Relaxed structures: Fm-3m LiCl(100) on I41/amd BaCu2O2(001)

5 cells of LiCl(100) on 2 of BaCu2O2(001), with [031] along [110]; the film is strained by +0.2% and +0.2% in the plane and +0.1% along its normal. The learned potential PET-MAD placed the film on the substrate, for up to three pairs of terminations. DFT then relaxed up to 6 Å on each side of the interface, with the rest of the substrate held and the rest of the film rigid, and the same atoms of each slab alone.

The interface (16 Ba, 40 Cl, 32 Cu, 40 Li and 32 O atoms), relaxed in r2SCAN+rVV10:
160
Lattice="5.6927 5.6927 0 -5.6927 5.6927 0 0 0 53.76" pbc="T T F"
Cu -0.014 1.822 7.516
Ba -2.847 5.625 7.451
Ba 2.846 5.625 7.451
O -0.036 5.711 7.487
O 5.657 5.711 7.487
Cu -0.014 7.514 7.516
O -2.853 2.892 7.867
O 2.84 2.892 7.867
Cu -1.497 2.895 9.066
Cu 1.48 2.893 9.06
Cu -1.497 8.588 9.066
Cu 1.48 8.586 9.06
Ba -0.005 0.007 10.091
O -0.005 2.953 10.128
Ba -0.005 5.7 10.091
O -0.005 8.646 10.128
O -2.85 5.698 10.169
O 2.843 5.698 10.169
Cu -2.848 4.246 11.315
Cu 2.845 4.246 11.315
Cu -2.848 7.136 11.327
Cu 2.845 7.136 11.327
O -2.846 2.846 12.527
O 2.846 2.846 12.527
Ba 0 2.846 12.631
Ba 0 8.539 12.631
O 0 0 12.734
O 0 5.693 12.734
Cu -4.269 5.693 13.884
Cu -1.423 5.693 13.884
Cu 1.423 5.693 13.884
Cu 4.269 5.693 13.884
O -2.846 5.693 15.034
O 2.846 5.693 15.034
Ba -2.846 2.846 15.137
Ba 2.846 2.846 15.137
O 0 2.846 15.241
O 0 8.539 15.241
Cu 0 1.423 16.391
Cu 0 4.269 16.391
Cu 0 7.116 16.391
Cu 0 9.962 16.391
O 0 0 17.541
O 0 5.693 17.541
Ba -2.846 5.693 17.644
Ba 2.846 5.693 17.644
O -2.846 2.846 17.748
O 2.846 2.846 17.748
Cu -1.423 2.846 18.898
Cu 1.423 2.846 18.898
Cu -1.423 8.539 18.898
Cu 1.423 8.539 18.898
O 0 2.846 20.047
O 0 8.539 20.047
Ba 0 0 20.151
Ba 0 5.693 20.151
O -2.846 5.693 20.255
O 2.846 5.693 20.255
Cu 2.837 4.273 21.438
Cu -2.835 7.107 21.448
Cu 2.856 7.108 21.423
Cu -2.816 4.292 21.453
O 2.845 2.848 22.606
O 0.095 5.755 22.604
O 2.847 8.529 22.588
Ba 0.051 8.575 22.604
O -5.542 5.754 22.749
Ba -0.073 2.846 22.857
Cu -1.565 5.875 23.387
Cu 1.591 5.503 23.58
Cu 4.382 5.582 23.808
Cu -4.127 5.739 23.898
O 2.907 5.38 24.846
O -2.661 6.004 24.959
O 0.022 8.764 25.169
Ba 2.481 7.873 25.261
Ba -2.557 8.555 25.345
Cu -1.515 4.615 25.389
O -0.679 3.017 25.459
Cu 0.212 10.422 25.888
Li -0.355 2.684 27.167
Cl 0.193 0.27 27.763
Cl 1.472 3.654 28.293
Cl -2.144 4.796 28.426
Cl 2.329 7.056 28.356
Cl -1.019 8.205 28.41
Li 3.602 4.943 28.506
Li 0.106 5.911 28.48
Li 1.294 9.331 28.498
Li -3.175 6.95 28.61
Li 1.243 3.626 30.891
Li -2.069 4.695 30.891
Cl 3.606 4.82 30.92
Cl 0.166 5.917 30.948
Li 2.473 7.109 30.888
Li -0.988 8.198 30.921
Cl 1.258 9.387 30.927
Cl -0.964 2.479 30.961
Cl -3.302 7.059 30.966
Li 0.124 0.291 31.109
Cl 0.154 0.236 33.489
Li -0.984 2.513 33.489
Cl 1.293 3.652 33.489
Cl -2.123 4.79 33.489
Li 3.57 4.79 33.489
Li 0.154 5.929 33.489
Li -3.261 7.067 33.489
Cl 2.432 7.067 33.489
Cl -0.984 8.206 33.489
Li 1.293 9.344 33.489
Li 0.154 0.236 36.033
Cl -0.984 2.513 36.033
Li 1.293 3.652 36.033
Li -2.123 4.79 36.033
Cl 3.57 4.79 36.033
Cl 0.154 5.929 36.033
Cl -3.261 7.067 36.033
Li 2.432 7.067 36.033
Li -0.984 8.206 36.033
Cl 1.293 9.344 36.033
Cl 0.154 0.236 38.577
Li -0.984 2.513 38.577
Cl 1.293 3.652 38.577
Cl -2.123 4.79 38.577
Li 3.57 4.79 38.577
Li 0.154 5.929 38.577
Li -3.261 7.067 38.577
Cl 2.432 7.067 38.577
Cl -0.984 8.206 38.577
Li 1.293 9.344 38.577
Li 0.154 0.236 41.121
Cl -0.984 2.513 41.121
Li 1.293 3.652 41.121
Li -2.123 4.79 41.121
Cl 3.57 4.79 41.121
Cl 0.154 5.929 41.121
Cl -3.261 7.067 41.121
Li 2.432 7.067 41.121
Li -0.984 8.206 41.121
Cl 1.293 9.344 41.121
Cl 0.154 0.235 43.636
Cl 1.292 3.651 43.636
Cl -2.123 4.789 43.636
Cl 2.431 7.066 43.636
Cl -0.985 8.205 43.636
Li -0.975 2.521 43.703
Li 3.58 4.798 43.703
Li 0.164 5.937 43.703
Li -3.252 7.075 43.703
Li 1.302 9.352 43.703
Li 0.158 0.242 46.065
Li 1.296 3.657 46.065
Li -2.12 4.796 46.065
Li 2.435 7.073 46.065
Li -0.981 8.212 46.065
Cl -0.982 2.513 46.24
Cl 3.572 4.79 46.24
Cl 0.157 5.929 46.24
Cl -3.259 7.068 46.24
Cl 1.295 9.345 46.24

The strained slab of Fm-3m LiCl(100) alone (40 Cl and 40 Li atoms), relaxed in r2SCAN+rVV10:
80
Lattice="5.6927 5.6927 0 -5.6927 5.6927 0 0 0 32" pbc="T T F"
Cl 0.172 0.208 7.071
Cl 1.318 3.628 7.072
Cl -2.103 4.764 7.065
Cl 2.451 7.043 7.067
Cl -0.964 8.176 7.067
Li 3.58 4.769 7.249
Li 0.169 5.909 7.248
Li -3.234 7.042 7.25
Li -0.979 2.482 7.259
Li 1.299 9.332 7.251
Li 0.172 0.211 9.597
Li 1.312 3.629 9.582
Li -2.104 4.767 9.59
Li 2.449 7.042 9.593
Li -0.964 8.181 9.593
Cl -0.967 2.487 9.67
Cl 3.588 4.761 9.671
Cl 0.174 5.901 9.669
Cl -3.242 7.04 9.67
Cl 1.314 9.313 9.672
Cl 0.174 0.209 12.184
Li -0.965 2.486 12.184
Cl 1.312 3.624 12.184
Cl -2.103 4.763 12.184
Li 3.589 4.763 12.184
Li 0.174 5.902 12.184
Li -3.242 7.04 12.184
Cl 2.451 7.04 12.184
Cl -0.965 8.179 12.184
Li 1.312 9.317 12.184
Li 0.174 0.209 14.728
Cl -0.965 2.486 14.728
Li 1.312 3.624 14.728
Li -2.103 4.763 14.728
Cl 3.589 4.763 14.728
Cl 0.174 5.902 14.728
Cl -3.242 7.04 14.728
Li 2.451 7.04 14.728
Li -0.965 8.179 14.728
Cl 1.312 9.317 14.728
Cl 0.174 0.209 17.272
Li -0.965 2.486 17.272
Cl 1.312 3.624 17.272
Cl -2.103 4.763 17.272
Li 3.589 4.763 17.272
Li 0.174 5.902 17.272
Li -3.242 7.04 17.272
Cl 2.451 7.04 17.272
Cl -0.965 8.179 17.272
Li 1.312 9.317 17.272
Li 0.174 0.209 19.816
Cl -0.965 2.486 19.816
Li 1.312 3.624 19.816
Li -2.103 4.763 19.816
Cl 3.589 4.763 19.816
Cl 0.174 5.902 19.816
Cl -3.242 7.04 19.816
Li 2.451 7.04 19.816
Li -0.965 8.179 19.816
Cl 1.312 9.317 19.816
Cl 0.173 0.208 22.331
Cl 1.311 3.624 22.331
Cl -2.104 4.762 22.331
Cl 2.45 7.039 22.331
Cl -0.966 8.178 22.331
Li -0.956 2.494 22.398
Li 3.599 4.771 22.398
Li 0.183 5.909 22.398
Li -3.233 7.048 22.398
Li 1.322 9.325 22.398
Li 0.177 0.215 24.76
Li 1.315 3.63 24.76
Li -2.101 4.769 24.76
Li 2.454 7.046 24.76
Li -0.962 8.184 24.76
Cl -0.963 2.486 24.935
Cl 3.592 4.763 24.935
Cl 0.176 5.902 24.935
Cl -3.24 7.04 24.935
Cl 1.314 9.318 24.935
